Relaxed structures: C2/m TaSb2(001) on Pm-3m LaPd3(110)

4 cells of TaSb2(001) on 3 of LaPd3(110), with [010] along [1-11]; the film is strained by +0.0% and −1.3% in the plane and +0.5% along its normal. The learned potential PET-MAD placed the film on the substrate, for up to three pairs of terminations. DFT then relaxed up to 6 Å on each side of the interface, with the rest of the substrate held and the rest of the film rigid, and the same atoms of each slab alone.

The interface (12 La, 36 Pd, 32 Sb and 16 Ta atoms), relaxed in r2SCAN+rVV10:
96
Lattice="4.1837 5.9167 0 -8.3675 5.9167 0 0 0 38.4" pbc="T T F"
La 0.005 0.014 6.922
La -4.179 5.93 6.922
La 0.005 5.93 6.922
Pd -4.182 2.962 7.147
Pd 0.001 2.962 7.147
Pd -4.182 8.879 7.147
Pd -6.273 7.349 8.35
Pd -2.089 7.349 8.35
Pd 2.094 7.349 8.35
Pd -6.271 4.492 8.35
Pd -2.088 4.492 8.35
Pd 2.096 4.492 8.35
Pd 0.004 0.005 9.829
Pd -4.18 5.921 9.829
Pd 0.004 5.921 9.829
La -4.186 2.961 9.945
La -0.003 2.961 9.945
La -4.186 8.878 9.945
Pd -6.277 4.446 11.378
Pd -2.093 4.446 11.378
Pd 2.09 4.446 11.378
Pd -6.275 7.391 11.382
Pd -2.091 7.391 11.382
Pd 2.092 7.391 11.382
La 0.006 0.007 12.837
Pd -0.003 2.965 12.811
La -0.019 5.927 12.838
La -4.187 5.928 12.854
Pd -4.154 8.88 12.89
Pd -0.04 8.888 12.906
Pd 2.109 4.435 14.248
Pd -2.164 4.429 14.328
Pd 2.024 7.418 14.279
Pd -6.256 4.484 14.369
Pd -6.227 7.411 14.361
Pd -2.092 7.398 14.366
La -0.033 2.959 15.647
Pd -0.027 0.083 15.78
Pd -0.073 5.877 15.803
Pd -4.121 5.968 15.938
La -4.082 8.895 15.867
La -0.099 8.904 15.952
Pd 2.19 4.524 17.009
Pd -1.952 4.397 17.146
Pd 1.956 7.148 17.09
Pd -6.285 5.045 17.18
Pd -2.115 7.141 17.334
Pd -6.461 7.69 17.29
Ta -4.402 6.526 18.797
Ta 0.566 4.827 18.917
Ta -1.155 2.274 19.044
Ta -2.425 9.262 19.003
Sb 0.016 7.653 19.252
Sb -5.268 9.222 19.363
Sb -7.385 6.285 19.459
Sb -2.22 4.875 19.65
Sb -4.976 4.569 21.029
Sb 2.358 6.051 20.974
Sb 0.338 3.134 21.231
Sb -2.882 7.532 21.165
Ta -2.563 2.845 21.588
Ta -0.444 5.862 21.606
Ta -5.677 7.304 21.59
Ta -3.63 10.289 21.597
Sb -2.254 4.877 23.616
Sb -7.484 6.356 23.616
Sb -0.162 7.835 23.616
Sb -5.392 9.314 23.616
Sb -1.33 2.043 24.108
Sb 0.762 5.001 24.108
Sb -4.468 6.48 24.108
Sb -2.376 9.438 24.108
Ta -1.019 4.033 26.101
Ta -6.248 5.512 26.101
Ta 1.073 6.991 26.101
Ta -4.157 8.47 26.101
Sb 1.351 2.326 26.671
Sb -3.879 3.805 26.671
Sb 3.443 5.285 26.671
Sb -1.787 6.764 26.671
Sb -1.504 2.145 28.306
Sb 0.588 5.103 28.306
Sb -4.641 6.582 28.306
Sb -2.549 9.541 28.306
Ta -2.265 4.894 28.835
Ta -7.495 6.373 28.835
Ta -0.173 7.852 28.835
Ta -5.403 9.331 28.835
Sb 1.121 2.502 30.853
Sb -4.109 3.981 30.853
Sb 3.213 5.46 30.853
Sb -2.017 6.939 30.853
Sb -1.275 4.209 31.516
Sb -6.505 5.688 31.516
Sb 0.817 7.168 31.516
Sb -4.413 8.647 31.516

The strained slab of C2/m TaSb2(001) alone (32 Sb and 16 Ta atoms), relaxed in r2SCAN+rVV10:
48
Lattice="4.1837 5.9167 0 -8.3675 5.9167 0 0 0 25.6" pbc="T T F"
Sb -2.212 4.896 6.559
Sb -7.441 6.376 6.559
Sb -0.12 7.855 6.559
Sb -5.349 9.334 6.559
Ta -1.509 2.182 6.664
Ta 0.583 5.14 6.664
Ta -4.646 6.619 6.664
Ta -2.554 9.577 6.664
Sb 0.267 3.145 8.579
Sb -4.962 4.625 8.579
Sb 2.359 6.104 8.579
Sb -2.87 7.583 8.579
Ta -2.594 2.947 9.001
Ta -0.502 5.906 9.001
Ta -5.731 7.385 9.001
Ta -3.64 10.343 9.001
Sb -2.298 4.944 11.062
Sb -7.528 6.424 11.062
Sb -0.207 7.903 11.062
Sb -5.436 9.382 11.062
Sb -1.375 2.11 11.554
Sb 0.717 5.069 11.554
Sb -4.513 6.548 11.554
Sb -2.421 9.506 11.554
Ta -1.063 4.1 13.547
Ta -6.293 5.58 13.547
Ta 1.029 7.059 13.547
Ta -4.201 8.538 13.547
Sb 1.306 2.394 14.117
Sb -3.923 3.873 14.117
Sb 3.398 5.352 14.117
Sb -1.831 6.831 14.117
Sb -1.548 2.212 15.752
Sb 0.544 5.171 15.752
Sb -4.686 6.65 15.752
Sb -2.594 9.608 15.752
Ta -2.31 4.961 16.281
Ta -7.539 6.44 16.281
Ta -0.218 7.919 16.281
Ta -5.447 9.399 16.281
Sb 1.077 2.569 18.299
Sb -4.153 4.048 18.299
Sb 3.168 5.528 18.299
Sb -2.061 7.007 18.299
Sb -1.32 4.277 18.962
Sb -6.549 5.756 18.962
Sb 0.772 7.235 18.962
Sb -4.457 8.714 18.962

The interface (12 La, 36 Pd, 32 Sb and 16 Ta atoms), relaxed in r2SCAN+rVV10:
96
Lattice="4.1837 5.9167 0 -8.3675 5.9167 0 0 0 38.4" pbc="T T F"
La 0.005 0.014 6.588
La -4.179 5.93 6.588
La 0.005 5.93 6.588
Pd -4.182 2.962 6.813
Pd 0.001 2.962 6.813
Pd -4.182 8.879 6.813
Pd -6.271 4.492 8.016
Pd -2.088 4.492 8.016
Pd 2.096 4.492 8.016
Pd -6.273 7.349 8.015
Pd -2.089 7.349 8.015
Pd 2.094 7.349 8.015
Pd 0.004 0.005 9.495
Pd -4.18 5.921 9.495
Pd 0.004 5.921 9.495
La -4.186 2.961 9.611
La -0.003 2.961 9.611
La -4.186 8.878 9.611
Pd -6.277 4.446 11.044
Pd -2.093 4.446 11.044
Pd 2.09 4.446 11.044
Pd -6.275 7.391 11.048
Pd -2.091 7.391 11.048
Pd 2.092 7.391 11.048
La -4.159 5.923 12.456
La -0.012 5.904 12.499
La -4.185 11.817 12.488
Pd 0.006 2.925 12.572
Pd -4.178 2.977 12.568
Pd -4.175 8.899 12.584
Pd 2.046 7.394 13.948
Pd -2.011 4.329 14.009
Pd 2.021 4.384 14.016
Pd -6.239 4.494 14.028
Pd -6.249 7.42 13.958
Pd -2.057 7.52 13.978
Pd -3.908 5.883 15.246
Pd -0.056 5.878 15.383
Pd 3.868 5.909 15.382
La -4.116 2.919 15.627
La -4.177 8.949 15.605
La 0.027 2.808 15.67
Pd -6.199 6.181 16.47
Pd -2.215 7.196 16.826
Pd -1.78 4.517 17.102
Pd 1.818 5.111 17.177
Sb -4.118 5.305 17.969
Pd -2.124 9.667 18.028
Sb -4.083 11.714 18.039
Pd -1.845 1.904 18.131
Sb -6.126 8.531 18.118
Sb -0.137 6.642 18.237
Ta 2.729 4.597 20.047
Ta -2.373 6.153 19.974
Ta -0.37 8.964 19.981
Ta 0.564 1.706 20.118
Sb -3.218 8.853 20.518
Sb -0.106 4.414 20.604
Sb -5.391 5.954 20.665
Sb 1.974 7.402 20.724
Sb -2.954 4.246 22.126
Sb -0.875 7.183 22.224
Sb -6.086 8.677 22.224
Sb -4.018 11.595 22.218
Ta -3.675 6.981 22.727
Ta -1.601 9.901 22.716
Ta -0.546 2.538 22.794
Ta 1.508 5.481 22.783
Sb -0.268 4.532 24.762
Sb -5.497 6.011 24.762
Sb 1.824 7.49 24.762
Sb -3.406 8.969 24.762
Sb 0.656 1.697 25.254
Sb 2.748 4.656 25.254
Sb -2.482 6.135 25.254
Sb -0.39 9.093 25.254
Ta 0.964 3.688 27.264
Ta -4.266 5.167 27.264
Ta 3.056 6.646 27.264
Ta -2.174 8.125 27.264
Sb -1.904 3.499 27.723
Sb 0.188 6.457 27.723
Sb -5.042 7.937 27.723
Sb -2.95 10.895 27.723
Sb 0.548 1.764 29.513
Sb 2.64 4.722 29.513
Sb -2.59 6.202 29.513
Sb -0.498 9.16 29.513
Ta -0.268 4.56 29.8
Ta -5.497 6.039 29.8
Ta 1.824 7.519 29.8
Ta -3.405 8.998 29.8
Sb -1.016 2.869 31.878
Sb 1.076 5.828 31.878
Sb -4.154 7.307 31.878
Sb -2.062 10.265 31.878

The strained slab of C2/m TaSb2(001) alone (32 Sb and 16 Ta atoms), relaxed in r2SCAN+rVV10:
48
Lattice="4.1837 5.9167 0 -8.3675 5.9167 0 0 0 26.88" pbc="T T F"
Sb -3.902 4.96 6.595
Sb 3.357 6.349 6.594
Sb -0.52 6.987 6.608
Sb -5.799 8.403 6.607
Ta 0.73 1.745 8.517
Ta 2.754 4.474 8.521
Ta -2.334 6.153 8.521
Ta -0.436 8.971 8.516
Sb -0.075 4.415 9.019
Sb -5.351 5.923 8.977
Sb 1.965 7.395 8.976
Sb -3.222 8.84 9.017
Sb -2.923 4.199 10.62
Sb -3.967 11.597 10.62
Sb -0.824 7.168 10.725
Sb -6.066 8.63 10.725
Ta -0.52 2.502 11.169
Ta 1.563 5.462 11.152
Ta -3.663 6.946 11.151
Ta -1.567 9.896 11.169
Sb -0.239 4.509 13.178
Sb -5.469 5.988 13.178
Sb 1.852 7.468 13.178
Sb -3.377 8.947 13.178
Sb 0.684 1.675 13.67
Sb 2.776 4.633 13.67
Sb -2.454 6.113 13.67
Sb -0.362 9.071 13.67
Ta 0.993 3.665 15.68
Ta -4.237 5.145 15.68
Ta 3.084 6.624 15.68
Ta -2.145 8.103 15.68
Sb -1.875 3.477 16.139
Sb 0.217 6.435 16.139
Sb -5.013 7.914 16.139
Sb -2.921 10.873 16.139
Sb 0.577 1.741 17.929
Sb 2.668 4.7 17.929
Sb -2.561 6.179 17.929
Sb -0.469 9.137 17.929
Ta -0.239 4.538 18.217
Ta -5.469 6.017 18.217
Ta 1.853 7.496 18.217
Ta -3.377 8.975 18.217
Sb -0.987 2.847 20.295
Sb 1.104 5.805 20.295
Sb -4.125 7.285 20.295
Sb -2.033 10.243 20.295

The interface (12 La, 36 Pd, 32 Sb and 16 Ta atoms), relaxed in r2SCAN+rVV10:
96
Lattice="4.1837 5.9167 0 -8.3675 5.9167 0 0 0 38.4" pbc="T T F"
Pd -6.277 6.893 6.561
Pd -2.094 6.893 6.561
Pd 2.09 6.893 6.561
La 0.005 2.943 7.476
La -4.179 8.859 7.476
La 0.005 8.859 7.476
Pd -4.184 5.822 7.834
Pd 0 5.822 7.834
Pd -4.184 11.739 7.834
Pd -2.091 4.38 9.093
Pd 2.093 4.38 9.093
Pd -2.091 10.296 9.093
Pd -2.09 1.546 9.196
Pd -6.274 7.462 9.196
Pd -2.09 7.462 9.196
La 0 -0.001 10.64
Pd -4.182 2.982 10.555
Pd 0.002 2.981 10.555
La -4.183 5.916 10.64
La 0 5.916 10.64
Pd -4.182 8.898 10.555
Pd -2.092 1.479 12.086
Pd -6.276 4.438 12.086
Pd -2.092 4.438 12.086
Pd 2.092 4.437 12.086
Pd -6.276 7.396 12.086
Pd -2.092 7.396 12.086
La -4.176 2.957 13.429
La 0.017 2.958 13.541
Pd -4.154 5.942 13.639
Pd 0.01 5.928 13.602
Pd 4.156 5.909 13.633
La -4.212 8.896 13.596
Pd -6.249 4.527 14.937
Pd -2.047 1.471 15.043
Pd -2.055 4.485 15.028
Pd -6.303 7.321 15.009
Pd 2.093 4.498 15.09
Pd -2.146 7.422 15.053
Pd -4.135 3.022 16.201
Pd 0.103 3.012 16.489
La -0.108 6.024 16.568
La -4.119 5.824 16.669
La -8.306 5.956 16.711
Pd -4.583 8.63 16.675
Pd -2.188 9.308 17.4
Pd -2.138 2.302 17.685
Pd 1.939 4.235 17.927
Ta -0.467 3.572 19.263
Ta -3.684 8.1 19.276
Ta -5.95 4.901 19.411
Ta 1.479 6.421 19.436
Sb -6.531 7.692 19.525
Sb -3.504 3.381 19.74
Sb -1.392 6.29 19.67
Sb -4.546 10.718 19.877
Sb -1.027 1.685 21.42
Sb -4.195 6.1 21.396
Sb -2.125 9.012 21.532
Sb 0.994 4.578 21.552
Ta -1.824 4.397 21.925
Ta 0.286 7.358 21.923
Ta -7.033 5.857 21.965
Ta -4.969 8.813 21.958
Sb -3.614 3.43 23.967
Sb -1.522 6.388 23.967
Sb -6.752 7.867 23.967
Sb -4.66 10.826 23.967
Sb -0.599 3.554 24.459
Sb -5.829 5.033 24.459
Sb 1.493 6.512 24.459
Sb -3.737 7.992 24.459
Ta -2.379 2.586 26.453
Ta -0.287 5.544 26.453
Ta -5.517 7.023 26.453
Ta -3.425 9.982 26.453
Sb -0.01 0.879 27.023
Sb 2.082 3.838 27.023
Sb -3.147 5.317 27.023
Sb -1.055 8.275 27.023
Sb -0.772 3.656 28.658
Sb -6.002 5.135 28.658
Sb 1.32 6.614 28.658
Sb -3.91 8.094 28.658
Ta -3.626 3.446 29.186
Ta -1.534 6.405 29.186
Ta -6.763 7.884 29.186
Ta -4.671 10.842 29.186
Sb -0.239 1.055 31.205
Sb 1.852 4.013 31.205
Sb -3.377 5.492 31.205
Sb -1.285 8.451 31.205
Sb -2.635 2.762 31.868
Sb -0.544 5.721 31.868
Sb -5.773 7.2 31.868
Sb -3.682 10.158 31.868
